Relaxed crystal structures

Cu3Ga2Sb3 (P4/mmm), relaxed in r2SCAN+rVV10:
{"group": "P4/mmm", "cell": {"a": 3.155, "c": 15.324}, "sites": [["Cu", "1a", 0, 0, 0], ["Cu", "2g", 0, 0, 0.1708], ["Ga", "2h", 0.5, 0.5, 0.0887], ["Sb", "1d", 0.5, 0.5, 0.5], ["Sb", "2h", 0.5, 0.5, 0.2963]]}

Cu3Ga2Sb3 (Imm2), relaxed in r2SCAN+rVV10:
{"group": "Imm2", "cell": {"a": 4.134, "b": 12.601, "c": 6.589}, "sites": [["Cu", "2a", 0, 0, 0], ["Ga", "4d", 0, 0.3273, -0.0383], ["Sb", "2b", 0.5, 0, 0.2267], ["Sb", "4d", 0.5, 0.3492, 0.2292], ["Cu", "4d", 0, 0.3273, 0.4965]]}

Cu2Sb (Fm-3m), no spin, relaxed in r2SCAN+rVV10:
{"group": "Fm-3m", "cell": {"a": 5.988}, "sites": [["Sb", "4a", 0, 0, 0], ["Cu", "8c", 0.25, 0.25, 0.25]]}

Cu3Ga2Sb3 (P3), relaxed in r2SCAN+rVV10:
{"group": "P3", "cell": {"a": 4.325, "c": 11.475}, "sites": [["Cu", "3d", 0.3471, -0.0003, 0], ["Sb", "1a", 0, 0, 0.1749], ["Ga", "1a", 0, 0, 0.4069], ["Sb", "1b", "1/3", "2/3", 0.4823], ["Ga", "1b", "1/3", "2/3", 0.7171], ["Sb", "1c", "2/3", "1/3", 0.8025]]}

Cu15Ga2Sb3 (P3), no spin, relaxed in r2SCAN+rVV10:
{"group": "P3", "cell": {"a": 4.339, "c": 19.75}, "sites": [["Cu", "3d", 0.3338, 0.0012, 0], ["Cu", "3d", 0.6667, -0.0032, 0.1043], ["Cu", "1a", 0, 0, 0.2101], ["Cu", "1b", "1/3", "2/3", 0.2094], ["Cu", "1c", "2/3", "1/3", 0.2076], ["Cu", "3d", 0.3354, 0.0015, 0.3139], ["Cu", "3d", 0.6561, -0.0004, 0.4184], ["Sb", "1a", 0, 0, 0.522], ["Ga", "1a", 0, 0, 0.6561], ["Sb", "1b", "1/3", "2/3", 0.7001], ["Ga", "1b", "1/3", "2/3", 0.8355], ["Sb", "1c", "2/3", "1/3", 0.884]]}

Cu3Ga2Sb3 (P3), relaxed in r2SCAN+rVV10:
{"group": "P3", "cell": {"a": 4.344, "c": 106.746}, "sites": [["Cu", "1a", 0, 0, 0], ["Cu", "1b", "1/3", "2/3", 0.0001], ["Cu", "3d", 0.3367, 0.0037, 0.0192], ["Ga", "1a", 0, 0, 0.0389], ["Cu", "1b", "1/3", "2/3", 0.0387], ["Cu", "1c", "2/3", "1/3", 0.0391], ["Cu", "3d", 0.3346, -0.0017, 0.0586], ["Ga", "1a", 0, 0, 0.0784], ["Cu", "1b", "1/3", "2/3", 0.0785], ["Cu", "1c", "2/3", "1/3", 0.0783], ["Cu", "3d", 0.3339, 0.0004, 0.0982], ["Cu", "3d", 0.667, 0.0005, 0.1175], ["Cu", "1a", 0, 0, 0.1373], ["Ga", "1b", "1/3", "2/3", 0.1374], ["Cu", "1c", "2/3", "1/3", 0.1373], ["Cu", "3d", 0.6693, 0.002, 0.1571], ["Cu", "1a", 0, 0, 0.1769], ["Ga", "1b", "1/3", "2/3", 0.1768], ["Cu", "1c", "2/3", "1/3", 0.1769], ["Cu", "3d", 0.667, 0.0008, 0.1967], ["Cu", "1b", "1/3", "2/3", 0.2161], ["Cu", "1c", "2/3", "1/3", 0.2162], ["Sb", "1a", 0, 0, 0.2251], ["Ga", "1a", 0, 0, 0.2501], ["Sb", "1b", "1/3", "2/3", 0.2582], ["Ga", "1b", "1/3", "2/3", 0.283], ["Sb", "1c", "2/3", "1/3", 0.2911], ["Ga", "1c", "2/3", "1/3", 0.3159], ["Sb", "1a", 0, 0, 0.3241], ["Ga", "1a", 0, 0, 0.3489], ["Sb", "1b", "1/3", "2/3", 0.357], ["Ga", "1b", "1/3", "2/3", 0.3818], ["Sb", "1c", "2/3", "1/3", 0.3899], ["Ga", "1c", "2/3", "1/3", 0.4147], ["Sb", "1a", 0, 0, 0.4228], ["Ga", "1a", 0, 0, 0.4476], ["Sb", "1b", "1/3", "2/3", 0.4558], ["Ga", "1b", "1/3", "2/3", 0.4806], ["Sb", "1c", "2/3", "1/3", 0.4887], ["Ga", "1c", "2/3", "1/3", 0.5135], ["Sb", "1a", 0, 0, 0.5216], ["Ga", "1a", 0, 0, 0.5464], ["Sb", "1b", "1/3", "2/3", 0.5546], ["Ga", "1b", "1/3", "2/3", 0.5794], ["Sb", "1c", "2/3", "1/3", 0.5875], ["Ga", "1c", "2/3", "1/3", 0.6123], ["Sb", "1a", 0, 0, 0.6204], ["Ga", "1a", 0, 0, 0.6452], ["Sb", "1b", "1/3", "2/3", 0.6534], ["Ga", "1b", "1/3", "2/3", 0.6782], ["Sb", "1c", "2/3", "1/3", 0.6863], ["Ga", "1c", "2/3", "1/3", 0.7111], ["Sb", "1a", 0, 0, 0.7193], ["Ga", "1a", 0, 0, 0.7441], ["Sb", "1b", "1/3", "2/3", 0.753], ["Sb", "1c", "2/3", "1/3", 0.7747], ["Sb", "1a", 0, 0, 0.789], ["Sb", "1b", "1/3", "2/3", 0.8103], ["Sb", "1c", "2/3", "1/3", 0.8245], ["Sb", "1a", 0, 0, 0.8457], ["Sb", "1b", "1/3", "2/3", 0.8599], ["Sb", "1c", "2/3", "1/3", 0.881], ["Sb", "1a", 0, 0, 0.8952], ["Sb", "1b", "1/3", "2/3", 0.9164], ["Sb", "1c", "2/3", "1/3", 0.9306], ["Sb", "1a", 0, 0, 0.952], ["Sb", "1b", "1/3", "2/3", 0.9663], ["Sb", "1c", "2/3", "1/3", 0.9918]]}

Cu3Ga2Sb3 (P1), relaxed in r2SCAN+rVV10:
{"group": "P1", "cell": {"a": 4.33, "b": 13.224, "c": 6.204, "alpha": 87.74, "beta": 89.67, "gamma": 89.34}, "sites": [["Cu", "1a", 0.02, 0.005, 0], ["Cu", "1a", 0.5507, 0.4848, 0.4757], ["Ga", "1a", 0.043, 0.3311, -0.0362], ["Ga", "1a", 0.0351, 0.6523, -0.0257], ["Ga", "1a", 0.5279, 0.8137, 0.4683], ["Ga", "1a", 0.5511, 0.1478, 0.4958], ["Sb", "1a", 0.5168, -0.0031, 0.2224], ["Sb", "1a", 0.5202, 0.3309, 0.2476], ["Sb", "1a", 0.5332, 0.6472, 0.2398], ["Sb", "1a", 0.0454, 0.5059, 0.6943], ["Sb", "1a", 0.0296, 0.8492, 0.7666], ["Sb", "1a", 0.0476, 0.1608, 0.7367], ["Cu", "1a", 0.5466, 0.4159, 0.8539], ["Cu", "1a", 0.5325, 0.7464, 0.8552], ["Cu", "1a", 0.0174, 0.9034, 0.3621], ["Cu", "1a", 0.8248, 0.1706, 0.1332]]}

Cu7Ga4Sb8 (P3), no spin, relaxed in r2SCAN+rVV10:
{"group": "P3", "cell": {"a": 4.277, "c": 26.965}, "sites": [["Cu", "1a", 0, 0, 0.0002], ["Cu", "1c", "2/3", "1/3", 0], ["Cu", "3d", 0.3331, -0.0019, 0.0769], ["Cu", "1b", "1/3", "2/3", 0.155], ["Cu", "1c", "2/3", "1/3", 0.1549], ["Sb", "1a", 0, 0, 0.1918], ["Ga", "1a", 0, 0, 0.2905], ["Sb", "1b", "1/3", "2/3", 0.3235], ["Ga", "1b", "1/3", "2/3", 0.4218], ["Sb", "1c", "2/3", "1/3", 0.455], ["Ga", "1c", "2/3", "1/3", 0.5532], ["Sb", "1a", 0, 0, 0.5866], ["Ga", "1a", 0, 0, 0.6848], ["Sb", "1b", "1/3", "2/3", 0.7214], ["Sb", "1c", "2/3", "1/3", 0.8091], ["Sb", "1a", 0, 0, 0.8671], ["Sb", "1b", "1/3", "2/3", 0.96]]}

Cu3Ga2Sb3 (P21/c), relaxed in r2SCAN+rVV10:
{"group": "P2_1/c", "cell": {"a": 44.247, "b": 4.314, "c": 7.127, "beta": 94.34}, "sites": [["Cu", "4e", 0.0081, 0.0786, 0.3313], ["Cu", "4e", 0.0263, 0.5766, 0.484], ["Cu", "4e", 0.0452, 0.08, 0.6422], ["Cu", "4e", 0.08, 0.0792, 0.9557], ["Cu", "4e", 0.1009, 0.5637, 0.1143], ["Cu", "4e", 0.116, 0.0571, 0.2768], ["Ga", "4e", 0.061, 0.5794, 0.7987], ["Ga", "4e", 0.1986, 0.5047, 0.4983], ["Ga", "4e", 0.2796, 0.0028, 0.3743], ["Ga", "4e", 0.3606, 0.5007, 0.2504], ["Sb", "4e", 0.1384, 0.5436, 0.4474], ["Sb", "4e", 0.2195, 0.0046, 0.3473], ["Sb", "4e", 0.3006, 0.5024, 0.2239], ["Sb", "4e", 0.3836, 0.0006, 0.1015], ["Sb", "4e", 0.4373, 0.0001, 0.4611], ["Sb", "4e", 0.4732, 0, 0.8166]]}
